Relaxed surfaces of CrVO4 (Cmcm)

Miller indices refer to the conventional cell with roughly a = 5.6 Å, b = 8.2 Å, c = 6.0 Å. A slab's termination, or an adsorbate's site, needn't be the most stable one. Unless it was free, the lattice is the bulk crystal's, which may come from another functional.

A (112) slab with CH3 added as an adsorbate (CCr6H3O24V6, net moment 1 μB), relaxed in r2SCAN+U with the first 12 atoms held:
40
Lattice="4.9766 0 0 -1.2576 11.0186 0 0 0 21.0888" pbc="T T F"
O 0.048 1.572 5.347
O 3.074 3.886 5.952
V 4.492 2.994 6.239
O 3.426 6.658 6.177
O -0.607 9.369 6.348
O 0.632 4.165 6.675
Cr 4.893 0.178 6.757
Cr 2.105 5.415 6.792
V -0.655 7.801 7.071
O 2.096 10.281 7.439
O 0.974 7.039 7.467
O 4.169 1.886 7.588
O 0.836 0.087 8.499
O 3.467 7.954 8.493
O 2.485 5.321 8.668
V 1.22 10.479 8.843
O 1.459 2.688 8.998
Cr 1.861 7.13 9.223
Cr -0.099 1.641 9.387
V 2.383 3.861 9.734
O 3.278 0.56 9.766
O 1.21 8.954 9.796
O 3.979 3.219 10.049
O 0.272 6.335 10.049
O 2.744 7.227 11.048
O 0.468 1.49 11.324
O 1.782 4.142 11.26
V -0.572 6.614 11.455
Cr 1.738 8.817 11.629
O 3.359 9.852 11.673
Cr 0.032 3.448 11.76
V 0.596 0.034 12.309
O 4.319 5.149 12.314
O 0.323 7.768 12.346
O 0.896 10.444 12.319
O 0.171 0.435 13.975
H 1.906 0.058 15.039
C 0.831 0.179 15.197
H -0.828 10.289 15.652
H 0.656 1.021 15.871

A (112) slab with CH3 added as an adsorbate (CCr6H3O24V6, net moment 1 μB), relaxed in r2SCAN+U with the first 12 atoms held:
40
Lattice="4.9766 0 0 -1.2576 11.0186 0 0 0 21.0888" pbc="T T F"
O 0.048 1.572 5.347
O 3.074 3.886 5.952
V 4.492 2.994 6.239
O 3.426 6.658 6.177
O -0.607 9.369 6.348
O 0.632 4.165 6.675
Cr 4.893 0.178 6.757
Cr 2.105 5.415 6.792
V -0.655 7.801 7.071
O 2.096 10.281 7.439
O 0.974 7.039 7.467
O 4.169 1.886 7.588
O 0.836 0.087 8.5
O 3.466 7.953 8.493
O 2.484 5.322 8.668
V 1.22 10.479 8.843
O 1.459 2.689 8.997
Cr 1.86 7.131 9.225
Cr -0.098 1.641 9.387
V 2.382 3.861 9.733
O 3.279 0.56 9.766
O 1.209 8.955 9.796
O 3.978 3.218 10.046
O 0.27 6.337 10.049
O 2.74 7.228 11.05
O 0.471 1.491 11.324
O 1.782 4.141 11.261
V -0.576 6.614 11.456
Cr 1.731 8.818 11.631
O 3.349 9.854 11.684
Cr 0.034 3.45 11.755
V 0.591 0.034 12.312
O 4.318 5.148 12.314
O 0.317 7.768 12.345
O 0.896 10.453 12.312
O 0.168 0.441 13.979
H 1.973 0.183 14.974
C 1.006 0.675 15.095
H 1.161 1.75 15.219
H 0.512 0.285 15.987

A (112) slab with CH3 added as an adsorbate (CCr6H3O24V6, net moment 1 μB), relaxed in r2SCAN+U with the first 12 atoms held:
40
Lattice="4.9766 0 0 -1.2576 11.0186 0 0 0 21.0888" pbc="T T F"
O 0.048 1.572 5.347
O 3.074 3.886 5.952
V 4.492 2.994 6.239
O 3.426 6.658 6.177
O -0.607 9.369 6.348
O 0.632 4.165 6.675
Cr 4.893 0.178 6.757
Cr 2.105 5.415 6.792
V -0.655 7.801 7.071
O 2.096 10.281 7.439
O 0.974 7.039 7.467
O 4.169 1.886 7.588
O 0.833 0.084 8.502
O 3.467 7.949 8.494
O 2.481 5.319 8.669
V 1.217 10.476 8.843
O 1.455 2.685 9.001
Cr 1.858 7.127 9.221
Cr -0.102 1.639 9.388
V 2.375 3.86 9.737
O 3.272 0.557 9.763
O 1.202 8.948 9.793
O 0.267 6.328 10.047
O 3.972 3.215 10.051
O 2.732 7.212 11.048
O 0.459 1.482 11.328
O 1.773 4.137 11.264
V -0.583 6.603 11.451
Cr 1.726 8.803 11.624
O 3.353 9.834 11.634
Cr 0.029 3.442 11.756
V 0.579 0.01 12.296
O 4.307 5.138 12.31
O 0.311 7.756 12.345
O 0.885 10.437 12.31
O 0.123 0.367 13.964
H 1.931 0.197 14.948
C 0.858 0.207 15.157
H -0.675 10.288 15.642
H 0.619 1.04 15.823

A (112) slab with CH3 added as an adsorbate (CCr6H3O24V6, net moment 1 μB), relaxed in r2SCAN+U with the first 12 atoms held:
40
Lattice="4.9766 0 0 -1.2576 11.0186 0 0 0 21.0888" pbc="T T F"
O 0.048 1.572 5.347
O 3.074 3.886 5.952
V 4.492 2.994 6.239
O 3.426 6.658 6.177
O -0.607 9.369 6.348
O 0.632 4.165 6.675
Cr 4.893 0.178 6.757
Cr 2.105 5.415 6.792
V -0.655 7.801 7.071
O 2.096 10.281 7.439
O 0.974 7.039 7.467
O 4.169 1.886 7.588
O 0.835 0.087 8.499
O 3.466 7.954 8.493
O 2.485 5.32 8.667
V 1.22 10.477 8.843
O 1.458 2.687 8.998
Cr 1.861 7.13 9.224
Cr -0.099 1.64 9.386
V 2.382 3.86 9.734
O 3.278 0.557 9.767
O 1.21 8.953 9.796
O 3.978 3.217 10.05
O 0.272 6.333 10.047
O 2.744 7.227 11.046
O 0.468 1.487 11.323
O 1.778 4.14 11.259
V -0.573 6.611 11.453
Cr 1.735 8.815 11.63
O 3.355 9.85 11.686
Cr 0.03 3.445 11.76
V 0.595 0.035 12.312
O 4.317 5.146 12.311
O 0.322 7.763 12.344
O 0.892 10.437 12.323
O 0.169 0.45 13.974
H 1.848 0.008 15.099
C 0.764 0.098 15.205
H -0.899 10.166 15.558
H 0.535 0.876 15.936
